Relaxed surfaces of BeZnO2 (Pna21)

Miller indices refer to the conventional cell with roughly a = 4.9 Å, b = 6.0 Å, c = 4.7 Å. A slab's termination, or an adsorbate's site, needn't be the most stable one. Unless it was free, the lattice is the bulk crystal's, which may come from another functional.

A (100) slab (12 Be, 24 O and 12 Zn atoms), relaxed in r2SCAN+rVV10:
48
Lattice="4.7721 0 0 0 5.9541 0 0 0 27.6228" pbc="T T F"
O 4.352 5.055 7.028
Zn 2.5 5.152 7.235
O 3.988 2.415 7.303
Be 2.512 2.263 7.522
O 1.637 3.53 7.777
Be 4.755 3.717 7.807
Zn 4.756 0.768 7.856
O 1.949 0.891 8.049
O 4.339 3.883 9.512
Be 2.402 0.731 9.708
Zn 2.381 3.727 9.663
O 4.019 0.567 9.763
O 1.633 5.39 10.303
Be 4.761 5.213 10.38
Zn 4.747 2.226 10.469
O 1.95 2.054 10.587
O 4.335 5.052 12.003
Zn 2.371 5.231 12.121
Be 2.386 2.233 12.201
O 4.018 2.409 12.294
O 1.632 3.552 12.804
Be 4.767 3.728 12.9
Zn 4.753 0.74 13.006
O 1.948 0.922 13.114
O 4.334 3.899 14.509
Zn 2.367 3.717 14.617
Be 2.381 0.751 14.722
O 4.018 0.575 14.819
O 1.632 5.386 15.329
Be 0 5.21 15.422
Zn 4.757 2.254 15.501
O 1.949 2.075 15.62
O 4.336 5.032 17.036
Be 2.375 2.236 17.243
Zn 2.361 5.203 17.154
O 4.019 2.413 17.319
O 1.633 3.544 17.859
Be 0.016 3.708 17.915
Zn 4.767 0.75 17.96
O 1.953 0.906 18.11
O 4.335 3.868 19.573
O 4.023 0.553 19.846
Be 2.369 0.74 19.815
Zn 2.37 3.745 19.767
Be 0.126 5.24 20.101
O 1.602 5.392 20.32
Zn 0.114 2.175 20.388
O 1.966 2.078 20.595

A (210) slab (20 Be, 40 O and 20 Zn atoms), relaxed in r2SCAN+rVV10 with the first 27 atoms held:
80
Lattice="4.7721 0 0 0 12.927 0 0 0 25.0253" pbc="T T F"
Zn 4.765 3.787 10.616
O 1.96 3.993 10.64
O 4.346 7.283 10.778
Zn 2.379 7.156 10.942
O 1.643 8.973 10.943
Be 0.007 8.852 11.105
Be 2.393 12.294 11.604
O 4.029 12.495 11.63
O 1.643 0.819 11.657
Be 0.007 1.02 11.683
Be 2.393 4.462 12.182
O 4.029 4.341 12.344
Zn 4.765 6.158 12.345
O 1.96 6.031 12.509
O 4.346 9.321 12.647
Zn 2.379 9.527 12.671
Zn 4.765 11.229 12.933
O 1.96 11.435 12.956
O 4.346 1.798 13.094
Zn 2.379 1.671 13.259
O 1.643 3.488 13.26
Be 0.007 3.367 13.422
Be 2.393 6.81 13.92
O 4.029 7.01 13.947
O 1.643 8.261 13.974
Be 0.007 8.462 14
Be 2.393 11.904 14.499
O 3.977 10.563 7.035
O 1.587 11.734 7.083
Be 2.479 10.522 7.272
Be 0.091 11.774 7.33
O 3.986 2.397 7.707
Zn 0.09 4.055 7.836
Be 2.499 2.666 7.865
O 1.961 4.108 7.878
O 4.352 7.363 8.029
Zn 2.494 7.554 8.171
Zn 4.756 9.223 8.183
O 1.954 9.416 8.294
Zn 2.386 12.723 8.528
O 4.351 12.777 8.469
O 1.634 1.582 8.609
Be 4.767 1.425 8.718
Be 2.397 4.868 9.245
O 4.036 5.052 9.29
O 1.641 6.311 9.331
Be 0.004 6.52 9.328
Be 2.407 9.952 9.885
O 4.035 9.817 10.005
Zn 0.002 11.625 10.048
O 1.973 11.53 10.162
O 4.346 1.879 10.327
Zn 2.382 2.081 10.392
Zn 4.764 0.683 14.658
O 4.034 11.783 14.66
O 1.966 0.554 14.827
O 4.353 3.82 14.972
Zn 2.376 4.038 14.984
Zn 4.761 5.739 15.225
O 1.96 5.938 15.277
O 4.353 9.239 15.425
Zn 2.393 9.101 15.592
O 1.654 10.926 15.591
Be 0.019 10.801 15.765
Be 2.4 1.318 16.298
O 4.044 1.5 16.308
O 1.661 2.775 16.341
Be 0.018 2.957 16.382
Be 2.371 6.492 16.933
Zn 0.087 8.072 16.907
O 4.029 6.339 17.034
O 1.954 8.026 17.107
Zn 2.526 11.595 17.187
O 4.373 11.25 17.281
Zn 0.108 0.167 17.427
O 1.962 0.424 17.583
O 4.348 3.78 17.709
Zn 2.478 3.832 17.756
Be 0.119 5.222 17.753
O 1.604 5.478 17.922

A (120) slab (20 Be, 40 O and 20 Zn atoms), relaxed in r2SCAN+rVV10:
80
Lattice="4.7721 0 0 0 11.69 0 0 0 25.506" pbc="T T F"
O 1.603 11.609 7.01
O 1.968 3.126 7.157
O 1.575 8.487 7.308
Zn 0.142 2.9 7.429
Zn 0.118 5.896 7.435
O 1.968 5.848 7.459
Be 0.116 8.726 7.524
Be 0.194 11.568 7.5
Zn 2.382 1.403 7.894
Zn 2.377 10.106 7.88
O 4.334 10.167 7.87
Be 2.382 4.412 8.03
Be 2.353 7.3 8.015
O 4.004 7.514 7.97
O 4.322 1.188 8.114
O 4.034 4.383 8.265
O 1.628 4.255 9.556
O 1.944 7.432 9.709
O 1.627 1.151 9.799
Be 0.007 1.33 9.765
Be 0.007 4.252 9.764
Zn 4.759 7.256 9.848
Zn 0.01 10.193 9.861
O 1.961 10.177 9.947
O 4.332 2.793 10.396
O 4.015 0.141 10.558
Zn 2.36 2.775 10.582
Zn 2.354 5.729 10.585
Be 2.368 8.733 10.631
Be 2.372 11.642 10.608
O 4.324 5.545 10.696
O 4.007 8.726 10.867
O 1.617 8.593 12.096
O 1.938 0.072 12.231
Zn 4.747 2.824 12.337
Be 4.761 5.663 12.307
Be 4.76 8.585 12.323
O 1.621 5.493 12.4
Zn 4.748 11.582 12.372
O 1.942 2.824 12.528
O 4.328 7.13 12.978
O 4.007 4.461 13.106
Zn 2.362 10.062 13.134
Be 2.374 1.368 13.183
Be 2.375 4.29 13.199
Zn 2.361 7.129 13.169
O 4.324 9.881 13.275
O 4.003 1.361 13.41
O 1.621 1.227 14.639
O 1.938 4.409 14.81
Be 4.754 1.22 14.875
Zn 4.74 4.224 14.921
Zn 4.746 7.179 14.924
O 1.629 9.813 14.948
Be 4.758 10.002 14.898
O 1.946 7.16 15.11
Zn 2.396 11.451 15.645
O 4.347 11.466 15.56
Zn 2.373 2.697 15.658
Be 2.393 5.701 15.742
Be 2.394 8.623 15.742
O 4.013 8.802 15.707
O 4.33 2.522 15.797
O 4.014 5.698 15.95
O 1.648 5.571 17.241
O 1.936 8.766 17.392
O 1.618 2.439 17.536
Be 4.739 2.653 17.491
Be 4.768 5.542 17.476
Zn 4.768 8.551 17.612
O 1.948 11.477 17.636
Zn 4.763 11.537 17.626
Be 2.502 1.228 17.982
O 4.354 4.105 18.047
Be 2.58 10.075 18.006
Zn 2.504 4.057 18.071
Zn 2.528 7.054 18.077
O 3.961 1.467 18.198
O 4.354 6.827 18.349
O 3.989 10.035 18.496

A (010) slab (8 Be, 16 O and 8 Zn atoms), relaxed in r2SCAN+rVV10:
32
Lattice="4.7721 0 0 0 5.0301 0 0 0 24.6986" pbc="T T F"
O 4.339 4.474 6.997
O 1.584 2.766 7.333
Zn 2.481 4.418 7.253
Be 0.099 3.095 7.415
O 4.003 2.266 8.442
Zn 0.004 0.488 8.573
Be 2.359 2.131 8.591
O 1.957 0.536 8.78
O 1.949 3.054 9.954
Be 2.388 4.664 10.114
Zn 4.751 2.969 10.156
O 4.025 4.778 10.273
O 1.634 0.248 11.426
Be 4.77 0.35 11.594
Zn 2.368 2.054 11.596
O 4.335 1.95 11.784
O 4.335 4.465 12.915
Be 4.77 2.865 13.105
Zn 2.368 4.569 13.102
O 1.634 2.763 13.272
O 4.025 2.263 14.425
Zn 4.751 0.454 14.542
Be 2.388 2.149 14.585
O 1.949 0.539 14.745
O 1.957 3.051 15.919
Zn 0.004 3.003 16.126
Be 2.359 4.646 16.108
O 4.003 4.781 16.257
Be 0.099 0.58 17.284
O 1.584 0.251 17.366
Zn 2.481 1.903 17.445
O 4.339 1.959 17.701

A (110) slab (12 Be, 24 O and 12 Zn atoms), relaxed in r2SCAN+rVV10 with the first 19 atoms held:
48
Lattice="4.7721 0 0 0 7.7944 0 0 0 25.1108" pbc="T T F"
O 4.029 6.763 10.456
O 1.643 3.196 10.847
Be 0.007 3.396 10.812
Be 2.393 1.794 11.228
O 4.029 1.994 11.193
O 1.643 6.221 11.584
Be 0.007 6.154 11.775
O 4.346 4.559 11.929
Zn 2.379 4.486 12.123
Zn 4.765 1.172 12.813
O 1.96 1.376 12.775
O 4.346 7.06 13.108
Zn 2.379 7.264 13.069
Zn 4.765 3.95 13.759
O 1.96 3.877 13.954
Be 2.393 2.282 14.108
O 4.029 2.215 14.298
O 1.643 6.443 14.689
Be 0.007 6.642 14.655
O 1.578 7.704 7.067
Be 0.09 0.025 7.293
O 3.966 6.588 7.412
Be 2.463 6.613 7.639
O 1.602 3.021 7.77
Zn 2.383 1.327 8.08
O 4.341 1.342 8.074
Be 0.186 2.786 8.206
Zn 4.762 5.693 8.916
O 1.948 5.913 8.968
Zn 2.381 4.009 9.193
O 4.333 3.799 9.251
Zn 0.015 0.682 9.965
O 1.973 0.647 10.076
Be 2.394 6.854 10.283
Be 2.404 5.055 15.046
O 4.034 5.228 15.058
O 1.646 1.707 15.445
Be 0.007 1.625 15.644
O 4.357 0.027 15.765
Zn 2.401 7.775 15.939
O 1.946 4.632 16.662
Zn 2.523 2.794 16.762
Zn 4.764 4.375 16.8
O 4.361 2.482 16.942
Zn 0.075 7.129 17.553
Be 2.556 5.749 17.657
O 1.942 7.159 17.707
O 3.989 5.556 18.097

A (100) slab (16 Be, 32 O and 16 Zn atoms), relaxed in r2SCAN+rVV10 with the first 22 atoms held:
64
Lattice="4.7721 0 0 0 5.9541 0 0 0 32.6528" pbc="T T F"
Be 0.007 3.723 12.912
Zn 4.765 0.733 13.006
O 1.96 0.914 13.108
O 4.346 3.891 14.515
Zn 2.379 3.71 14.617
Be 2.393 0.746 14.711
O 4.029 0.571 14.813
O 1.643 5.383 15.325
Be 0.007 5.209 15.427
Zn 4.765 2.244 15.521
O 1.96 2.063 15.623
O 4.346 5.04 17.03
Zn 2.379 5.221 17.132
Be 2.393 2.232 17.226
O 4.029 2.406 17.328
O 1.643 3.548 17.84
Be 0.007 3.723 17.942
Zn 4.765 0.733 18.036
O 1.96 0.914 18.138
O 4.346 3.891 19.545
Zn 2.379 3.71 19.647
Be 2.393 0.746 19.741
O 4.361 5.051 7.03
Zn 2.509 5.148 7.235
O 3.997 2.41 7.305
Be 2.521 2.258 7.522
O 1.645 3.526 7.776
Be 4.763 3.712 7.809
Zn 4.765 0.763 7.86
O 1.958 0.886 8.051
O 4.349 3.878 9.514
Be 2.412 0.726 9.709
Zn 2.391 3.722 9.66
O 4.029 0.563 9.767
O 1.643 5.384 10.304
Be 4.771 5.207 10.383
Zn 4.757 2.222 10.474
O 1.961 2.051 10.588
O 4.347 5.044 12.006
Zn 2.384 5.222 12.119
Be 2.398 2.228 12.2
O 4.028 2.405 12.298
O 1.643 3.544 12.808
O 4.029 0.567 19.845
O 1.642 5.382 20.355
Zn 4.77 2.245 20.534
Be 0.012 5.205 20.453
O 1.96 2.067 20.647
O 4.347 5.028 22.065
Zn 2.371 5.199 22.179
Be 2.385 2.23 22.27
O 4.029 2.407 22.349
O 1.643 3.54 22.886
Be 0.026 3.703 22.944
Zn 0.005 0.745 22.993
O 1.963 0.901 23.139
O 4.344 3.863 24.602
Be 2.377 0.735 24.844
Zn 2.379 3.74 24.793
O 4.031 0.549 24.877
Be 0.135 5.235 25.13
O 1.611 5.387 25.348
Zn 0.123 2.17 25.418
O 1.975 2.074 25.622
